Relaxed structures: amorphous Ge17Se72Te11

A learned potential made each cell by melting and quenching, and DFT then relaxed it at 0 K.

A cell of the glass, with its volume free (Ge17Se72Te11), relaxed in r2SCAN+rVV10:
100
Lattice="14.685 0 0 0 14.685 0 0 0 14.685" pbc="T T T"
Te 14.44 6.885 0.059
Se 6.756 1.523 0.741
Se 5.929 5.356 0.833
Ge 4.116 6.898 1.043
Se 6.302 12.292 1.084
Se 3.277 3.171 1.29
Ge 4.169 13.282 1.328
Se 9.794 13.725 1.304
Se 1.43 1.708 1.357
Te 12.334 2.061 1.441
Se 11.211 7.699 1.357
Se 5.12 9.025 1.456
Se 2.397 11.76 1.616
Se 12.523 11.215 1.761
Ge 7.519 14.219 1.776
Se 9.076 7.072 2.177
Se 14.426 3.188 2.312
Ge 5.067 1.924 2.391
Se 1.488 8.529 2.71
Se 10.979 9.78 2.679
Se 2.61 6.456 2.838
Ge 3.406 9.978 2.783
Se 9.45 4.936 3.056
Se 4.157 14.615 3.279
Se 14.148 11.248 3.562
Se 0.389 13.433 3.562
Ge 9.985 14.413 3.583
Se 11.08 1.851 3.722
Se 8.062 10.612 4.084
Se 7.667 14.589 4.132
Se 12.782 6.411 4.296
Se 6.112 7.375 4.335
Se 6.033 2.864 4.39
Se 4.356 4.443 4.793
Se 4.14 10.719 4.906
Se 13.988 0.208 4.976
Ge 10.62 5.666 4.995
Se 11.123 12.928 5.022
Se 2.406 3.165 5.122
Ge 6.232 9.6 5.244
Ge 9.306 11.625 5.84
Se 1.266 7.024 6.088
Se 9.438 7.412 6.077
Te 7.256 6.145 6.246
Ge 13.805 6.013 6.401
Se 10.734 3.837 6.521
Se 2.26 13.341 6.582
Se 14.048 3.702 6.911
Te 14.202 9.962 6.879
Se 7.661 12.886 7.022
Se 3.938 0.269 7.106
Se 0.216 14.195 7.135
Ge 1.701 3.802 7.305
Se 10.415 10.213 7.455
Se 6.694 9.74 7.585
Se 12.371 11.504 7.811
Se 11.626 0.403 7.867
Se 2.335 6.002 7.914
Se 9.553 1.315 8.161
Se 12.566 6.924 8.233
Se 5.44 7.89 8.354
Ge 11.126 5.035 8.566
Se 2.652 10.683 8.883
Te 5.014 13.645 9.018
Se 0.634 9.386 9.067
Se 2.409 2.507 9.179
Se 9.013 6.011 9.209
Se 8.755 12.617 9.153
Te 13.177 1.71 9.565
Se 8.537 0.126 9.94
Te 4.11 9.125 10.207
Se 11.555 3.439 10.32
Se 3.041 14.26 10.586
Se 1.334 3.948 10.809
Te 6.149 2.488 10.89
Se 14.436 13.362 10.985
Ge 8.433 5.366 11.437
Se 6.228 6.325 11.451
Te 10.754 11.965 11.816
Se 6.048 12.705 11.852
Se 8.337 3.055 12.066
Te 7.019 10.349 12.111
Ge 3.719 12.927 12.414
Se 13.501 9.919 12.517
Se 10.992 14.401 12.471
Se 0.448 8.224 12.727
Ge 0.301 11.775 12.703
Se 1.235 2.655 12.759
Se 2.535 10.877 12.76
Ge 13.374 14.437 12.811
Se 4.636 2.973 12.861
Se 9.589 6.743 12.98
Se 13.627 2.117 13.136
Ge 5.119 5.265 13.245
Se 13.184 5.216 13.279
Se 3.236 6.686 13.527
Se 9.061 10.985 13.505
Se 3.49 14.554 14.139
Te 10.877 4.975 14.277
Se 14.404 13.187 14.551

A cell of the glass, with its volume free (Ge17Se72Te11), relaxed in r2SCAN+rVV10:
100
Lattice="14.6626 0 0 0 14.6626 0 0 0 14.6626" pbc="T T T"
Se 11.586 2.777 0.308
Se 7.865 7.879 0.338
Se 1.72 0.082 0.744
Te 11.957 7.16 0.788
Te 0.33 2.297 0.862
Se 14.011 5.589 0.924
Se 13.981 12.668 1.008
Se 9.663 0.275 1.165
Se 8.757 11.253 1.203
Se 5.156 10.601 1.328
Se 11.999 11.416 1.29
Se 3.791 0.534 1.703
Ge 7.214 9.595 1.876
Se 1.977 8.128 2.08
Se 4.833 6.132 2.49
Te 5.976 3.87 2.616
Ge 8.735 13.233 2.562
Se 12.117 3.139 2.739
Se 1.663 3.532 2.687
Ge 3.499 9.811 2.801
Se 2.247 11.812 2.882
Se 6.917 14.51 3.449
Se 0.321 10.557 3.539
Ge 2.991 1.747 3.595
Ge 11.846 11.696 3.641
Se 10.003 3.261 3.775
Te 9.398 5.739 3.8
Se 7.654 8.847 4.074
Ge 5.741 7.421 4.312
Se 10.321 13.398 4.337
Se 11.082 9.612 4.511
Se 4.869 2.804 4.624
Se 13.865 12.267 4.743
Se 13.479 6.109 4.839
Se 1.266 0.76 4.896
Se 3.931 8.878 4.936
Te 13.938 3.624 5.15
Se 5.781 13.45 5.186
Se 2.612 5.684 5.761
Se 6.06 5.882 6.079
Se 10.109 6.454 6.128
Se 2.163 13.59 6.069
Ge 0.562 6.838 6.311
Se 0.596 9.215 6.687
Te 10.608 10.906 6.718
Se 7.382 12.967 6.883
Se 12.239 3.007 7.007
Se 8.729 0.182 7.152
Se 2.256 3.853 7.204
Ge 7.995 6.546 7.244
Se 12.972 13.935 7.484
Se 5.51 2.017 7.94
Se 4.001 11.639 7.987
Se 7.408 8.692 8.089
Ge 13.316 1.426 8.435
Ge 1.638 14.082 8.379
Se 0.078 6.195 8.535
Se 11.388 9.208 8.455
Ge 7.586 1.421 8.858
Ge 1.045 8.309 8.858
Se 14.453 12.621 8.861
Se 9.11 3.312 9.047
Se 0.927 1.583 9.125
Se 7.671 5.161 9.173
Se 3.382 8.008 9.194
Se 3.046 4.579 9.323
Se 11.584 5.514 9.344
Ge 9.256 9.215 9.515
Se 3.677 13.578 9.519
Se 10.432 12.714 9.733
Ge 3.64 10.241 9.843
Ge 4.558 2.847 9.96
Se 8.535 11.437 10.223
Se 11.782 1.54 10.281
Se 7.039 0.08 10.776
Se 0.203 9.281 10.867
Se 1.636 11.168 10.863
Ge 11.847 3.841 10.977
Se 11.697 7.15 11.139
Se 3.553 1.165 11.242
Se 5.505 10.433 11.343
Se 6.037 4.144 11.396
Se 9.412 7.749 11.401
Te 6.119 7.962 11.55
Te 11.84 11.745 11.704
Se 0.186 6.113 11.77
Se 14.04 3.903 11.981
Se 9.664 3.961 12.091
Se 13.698 13.393 12.063
Se 8.895 0.096 12.187
Te 2.825 3.204 13.15
Se 5.33 3.261 13.475
Se 12.308 8.665 13.618
Ge 0.891 6.559 14.025
Se 5.8 7.325 13.977
Se 13.232 14.349 14.21
Te 7.747 1.009 14.352
Te 9.987 4.624 14.517
Se 2.902 5.498 14.536
Se 1.201 8.856 14.605

A cell of the glass, with its volume free (Ge17Se72Te11), relaxed in r2SCAN+rVV10:
100
Lattice="14.6929 0 0 0 14.6929 0 0 0 14.6929" pbc="T T T"
Se 8.049 3.38 0.083
Se 2.574 6.941 0.246
Se 8.555 14.212 0.421
Ge 11.613 8.731 0.733
Se 13.93 8.191 0.753
Ge 6.424 13.322 1.027
Se 13.791 5.848 1.093
Se 2.667 13.129 1.057
Ge 6.808 5.06 1.286
Ge 7.566 1.455 1.411
Te 7.553 9.177 1.357
Se 4.648 4.102 1.511
Se 5.31 0.668 1.554
Se 12.203 14.154 1.57
Ge 13.237 12.022 1.651
Se 11.19 10.816 1.831
Se 11.973 2.805 1.909
Se 10.359 7.083 1.889
Se 1.276 1.391 1.956
Se 4.606 9.316 2.041
Se 1.133 3.72 2.078
Ge 13.623 1.133 2.493
Se 2.2 9.331 2.519
Ge 1.996 11.618 2.8
Ge 12.301 6.127 2.903
Se 7.168 12.022 2.931
Se 8.574 1.627 3.531
Se 7.661 5.393 3.483
Se 14.527 12.019 3.655
Ge 5.285 10.815 3.789
Se 11.639 4.046 3.857
Se 4.023 6.461 4.316
Te 6.782 3.204 4.546
Se 0.992 4.223 4.455
Se 1.663 6.436 4.507
Se 3.528 12.249 4.527
Se 13.168 7.621 4.555
Se 9.762 12.536 4.612
Se 14.042 1.129 4.842
Te 8.051 8.464 4.876
Te 11.717 0.706 5.678
Se 11.827 12.823 5.71
Se 10.272 9.514 5.78
Se 6.145 9.846 5.817
Se 2.978 1.525 6.036
Se 8.538 14.057 6.042
Se 11.418 7.467 6.107
Te 5.216 0.333 6.226
Te 4.578 4.97 6.301
Se 0.338 13.359 6.987
Se 6.708 1.755 7.707
Ge 1.609 0.533 7.756
Se 5.894 6.493 7.822
Se 14.583 2.155 8.247
Se 9.024 13.376 8.185
Te 14.398 8.089 8.31
Se 0.894 11.527 8.543
Se 3.793 7.401 8.659
Te 11.416 14.454 8.938
Se 4.46 10.992 9.085
Se 4.048 3.439 9.241
Se 11.625 3.802 9.19
Se 8.102 10.094 9.193
Se 10.123 2.046 9.311
Se 12.471 9.481 9.28
Se 10.737 7.951 9.639
Se 2.975 14.658 9.575
Se 2.124 4.693 9.744
Se 6.662 0.705 9.9
Se 1.441 9.031 9.889
Te 6.627 12.031 9.889
Ge 4.801 8.885 10.188
Se 0.615 2.989 10.319
Ge 1.48 12.982 10.328
Se 7.125 8.461 10.582
Se 10.428 13.01 10.933
Se 14.146 13.847 11.229
Se 7.157 2.485 11.3
Ge 4.93 3.292 11.46
Ge 11.858 4.386 11.532
Se 13.321 6.254 11.798
Ge 11.171 7.305 11.897
Se 2.545 11.829 12.107
Se 9.834 5.375 12.325
Se 5.15 5.422 12.419
Se 4.183 8.822 12.466
Te 1.801 7.84 12.551
Se 3.724 1.837 12.904
Se 12.691 2.663 12.896
Se 11.379 13.788 12.914
Se 0.37 0.128 13.162
Se 10.765 9.217 13.235
Te 10.491 1.42 13.398
Se 2.073 3.405 13.473
Se 7.516 10.642 13.892
Ge 1.251 12.734 13.885
Se 5.534 11.865 14.065
Ge 3.658 5.016 14.241
Se 14.183 11.201 14.331
Se 7.014 7.003 14.608

A cell of the glass, with its volume free (Ge17Se72Te11), relaxed in r2SCAN+rVV10:
100
Lattice="14.7086 0 0 0 14.7086 0 0 0 14.7086" pbc="T T T"
Se 13.301 9.526 0.106
Se 0.601 0.858 0.372
Se 13.356 4.552 0.579
Se 7.084 2.869 0.823
Se 7.566 10.392 0.835
Ge 11.43 3.188 1.072
Se 4.129 7.781 1.242
Se 3.952 13.805 1.233
Se 12.186 0.976 1.548
Se 4.327 10.078 1.745
Te 8.061 7.116 1.892
Se 0.24 3.684 2.037
Ge 1.829 14.524 2.114
Se 10.354 6.198 2.315
Se 0.956 9.262 2.589
Se 3.555 2.672 2.731
Se 10.103 3.925 2.895
Te 5.31 0.816 2.968
Se 0.889 12.575 3.071
Se 8.757 0.442 3.176
Se 11.764 12.694 3.234
Ge 11.102 0.259 3.511
Te 13.247 9.044 3.525
Te 14.643 5.661 3.778
Se 1.881 1.378 3.941
Se 5.23 5.568 3.908
Se 9.724 10.054 4.163
Te 2.294 8.44 4.602
Se 13.012 3.045 5.119
Se 6.216 9.463 5.129
Te 14.629 13.837 5.058
Se 4.297 14.423 5.08
Ge 10.812 11.871 5.228
Ge 8.113 0.049 5.435
Se 1.398 4.479 5.49
Ge 6.015 7.122 5.539
Se 6.3 13.228 5.541
Se 11.869 0.986 5.655
Ge 3.711 5.054 5.666
Se 8.318 6.684 5.924
Ge 8.432 9.061 5.884
Te 14.118 7.947 5.985
Se 3.159 10.417 5.951
Se 8.254 2.319 6.096
Se 4.479 2.966 6.487
Se 11.631 7.431 6.586
Se 9.702 13.437 6.634
Se 12.487 11.303 6.824
Se 1.538 13.381 7.046
Se 12.265 4.049 7.099
Se 4.34 6.785 7.202
Se 1.32 11.086 7.281
Se 0.762 1.976 7.769
Ge 11.352 9.444 7.78
Se 9 9.948 8.014
Ge 3.056 2.471 8.288
Se 8.126 2.296 8.452
Ge 14.177 3.851 8.56
Se 6.647 4.17 8.73
Se 5.146 11.506 8.822
Se 0.243 6.149 8.862
Se 4.135 0.536 9.138
Se 9.429 6.97 9.653
Se 12.534 9.259 9.844
Se 11.791 1.753 9.946
Se 2.479 8.906 9.998
Se 11.234 5.421 10.091
Ge 13.056 6.95 10.149
Se 2.967 3.767 10.278
Se 8.747 12.921 10.34
Te 7.661 5.457 10.65
Te 3.326 11.211 10.607
Ge 6.745 11.634 10.602
Se 13.432 3.302 10.755
Se 12.592 12.831 10.764
Se 4.056 7.436 10.923
Ge 3.111 1.514 11.068
Se 1.054 0.35 11.348
Se 7.012 9.416 11.477
Se 11.579 0.114 11.561
Se 7.506 1.848 11.689
Ge 7.745 14.214 12.078
Se 5.666 13.081 12.176
Se 9.216 9.374 12.254
Se 13.992 6.95 12.35
Se 14.173 12.359 12.429
Se 2.906 6.227 12.591
Se 4.025 1.29 13.22
Ge 2.04 14.641 13.456
Se 10.472 3.311 13.591
Se 12.194 7.821 13.621
Ge 8.529 1.966 13.835
Se 9.162 11.007 14.01
Te 5.84 4.67 14.239
Se 7.614 6.503 14.159
Se 12.737 11.7 14.187
Se 2.443 12.454 14.181
Se 8.895 14.335 14.172
Te 2.06 7.706 14.458
Se 5.413 11.088 14.664

A cell of the glass, with its volume free (Ge17Se72Te11), relaxed in r2SCAN+rVV10:
100
Lattice="14.7209 0 0 0 14.7209 0 0 0 14.7209" pbc="T T T"
Ge 12.969 7.007 0.008
Te 4.361 9.883 0.019
Se 9.892 14.572 0.021
Se 10.78 7.984 0.064
Se 2.178 5.674 0.173
Se 6.649 5.988 0.153
Te 11.781 11.419 0.288
Se 1.879 9.683 0.626
Se 2.886 0.321 1.11
Te 5.277 4.124 1.229
Se 4.795 12.059 1.188
Se 13.629 1.163 1.352
Se 6.865 2.125 1.352
Ge 1.566 7.553 1.542
Se 9.865 4.794 1.688
Ge 9.842 7.152 2.081
Se 13.958 7.624 2.089
Se 14.252 13.723 2.054
Se 7.759 8.411 2.168
Se 12.109 12.772 2.389
Se 8.425 12.109 2.492
Se 13.071 2.485 3.211
Se 0.063 4.115 3.36
Se 2.881 6.759 3.369
Se 9.773 0.903 3.626
Ge 7.617 1.922 3.625
Se 11.363 9.781 3.702
Se 10.045 4.214 3.953
Se 10.976 7.497 4.141
Ge 9.209 10.722 4.25
Se 0.117 11.247 4.249
Ge 8.476 13.724 4.217
Se 4.17 2.833 4.332
Se 3.828 10.327 4.287
Se 2.98 13.887 4.319
Se 7.626 8.939 4.431
Se 1.045 0.501 4.607
Se 6.42 0.119 4.676
Se 7.815 4.054 4.693
Ge 2.481 8.491 4.914
Se 0.187 9.116 5.234
Ge 2.226 11.817 5.18
Ge 2.222 2.29 5.596
Se 0.752 4.15 5.614
Se 4.607 4.66 5.746
Se 9.304 12.374 5.98
Se 12.108 4.932 6.654
Se 8.8 6.586 6.702
Se 3.163 7.615 7.008
Se 12.505 7.112 7.406
Se 2.092 11.551 7.524
Se 5.834 10.371 7.581
Se 2.932 1.819 7.821
Ge 4.709 3.443 7.834
Ge 3.569 9.743 8.008
Se 9.908 9.821 8.012
Se 6.833 2.371 8.113
Te 13.396 3.366 8.21
Se 7.031 6.234 8.228
Ge 10.313 7.507 8.281
Te 6.131 14.682 8.253
Se 0.635 13.984 9.044
Te 1.681 4.614 9.185
Se 13.69 10.065 9.218
Se 10.192 1.926 9.262
Se 4.253 4.972 9.583
Ge 11.418 10.645 9.625
Se 11.643 12.996 9.61
Se 8.319 4.989 9.737
Se 0.9 6.99 9.688
Ge 6.204 10.805 9.889
Ge 13.923 12.329 9.996
Se 11.832 3.412 10.196
Se 8.063 12.262 10.204
Se 3.207 9.509 10.35
Se 9.768 6.734 10.471
Se 4.156 11.678 10.737
Te 14.348 0.868 10.757
Se 5.639 14.519 10.78
Se 3.778 1.295 10.925
Se 9.545 0.743 11.129
Se 6.931 8.913 11.114
Se 10.804 9.786 11.769
Ge 8.531 10.549 11.814
Ge 0.607 6.553 11.996
Se 7.734 1.949 12.081
Se 14.54 4.316 12.283
Se 14.431 12.016 12.299
Se 7.152 5.375 12.651
Se 8.936 3.86 12.916
Se 2.818 6.727 12.914
Se 13.832 8.165 12.853
Te 0.772 14.306 12.906
Te 4.394 2.722 12.974
Se 11.563 13.487 13.505
Te 7.735 13.735 13.67
Se 7.88 11.187 14.004
Te 12.85 4.449 14.249
Se 2.32 2.039 14.334
Se 3.534 13.323 14.284

A cell of the glass, with its volume free (Ge17Se72Te11), relaxed in r2SCAN+rVV10:
100
Lattice="14.665 0 0 0 14.665 0 0 0 14.665" pbc="T T T"
Se 6.114 4.182 0.162
Se 1.899 4.602 0.391
Se 5.33 0.446 0.517
Ge 6.877 6.428 0.543
Te 1.362 14.118 0.792
Se 14.559 7.517 1.055
Se 12.846 3.972 1.568
Se 3.692 12.373 1.663
Se 10.495 8.187 1.827
Ge 2.225 10.467 1.763
Se 10.564 0.699 1.896
Te 11.567 11.881 1.862
Te 8.662 2.317 2.111
Se 5.638 10.93 2.07
Se 3.326 5.103 2.157
Ge 13.482 6.07 2.601
Se 3.689 8.797 2.698
Se 13.955 12.572 2.675
Se 6.402 6.495 2.933
Se 9.153 9.581 3.149
Se 10.296 13.433 3.346
Se 9.68 4.247 3.447
Se 2.378 6.889 3.403
Se 0.461 10.677 3.39
Se 13.321 2.549 3.459
Te 2.13 1.728 3.627
Se 11.753 7.322 3.657
Ge 7.713 8.018 4.19
Se 4.626 1.603 4.401
Ge 5.694 11.334 4.396
Se 0.039 5.581 4.594
Se 7.068 13.26 4.606
Se 1.243 14.48 4.959
Se 7.883 1.439 5.212
Se 12.995 4.031 5.216
Se 3.717 12.215 5.392
Ge 8.711 3.639 5.518
Ge 5.083 14.186 5.523
Se 6.647 9.572 5.681
Se 12.305 0.526 5.887
Se 8.843 6.889 6.007
Se 12.597 11.412 6.018
Se 7.228 5.253 6.459
Ge 14.556 0.842 6.654
Se 4.382 7.821 7.004
Se 12.52 7.767 7.11
Se 10.261 2.976 7.265
Se 0.677 2.927 7.439
Ge 12.54 13.362 7.396
Se 1.117 9.868 7.464
Ge 13.424 9.911 7.654
Se 5.394 0.014 7.845
Te 7.751 1.173 7.805
Se 2.732 6.318 7.797
Se 9.51 10.152 7.867
Se 2.769 1.954 8.006
Te 8.882 12.753 7.959
Se 14.66 13.841 8.345
Se 5.421 11.248 8.594
Se 9.957 4.662 8.886
Ge 1.602 8.053 8.944
Ge 4.993 8.955 9.066
Se 10.952 13.572 9.14
Ge 12.614 6.93 9.307
Se 12.254 4.603 9.418
Ge 10.688 9.928 9.864
Se 12.983 10.615 9.857
Se 6.978 8.11 10.121
Te 2.78 1.288 10.485
Se 5.142 4.753 10.548
Se 0.017 7.138 10.459
Se 2.945 13.407 10.48
Se 10.812 7.678 10.647
Se 3.158 8.836 10.579
Se 5.827 11.703 10.872
Se 6.165 2.741 11.22
Se 2.923 4.718 11.286
Se 0.865 12.663 11.28
Ge 7.456 10.027 11.443
Se 9.642 11.044 11.65
Te 8.729 0.254 11.83
Se 12.724 0.643 12.107
Se 14.26 3.96 12.272
Se 8.393 5.802 12.253
Ge 7.524 3.704 12.916
Se 9.507 2.348 13.007
Te 2.583 6.293 13.254
Se 14.35 1.951 13.366
Se 12.359 5.082 13.366
Se 13.151 11.734 13.381
Ge 0.828 12.24 13.62
Te 12.833 7.496 13.834
Se 7.198 9.696 13.802
Se 12.112 13.843 13.804
Se 5.557 8.008 13.947
Se 8.326 13.458 13.895
Te 3.204 1.07 14.024
Se 6.045 13.141 14.01
Se 1.696 10.063 14.13
Se 9.14 6.418 14.417
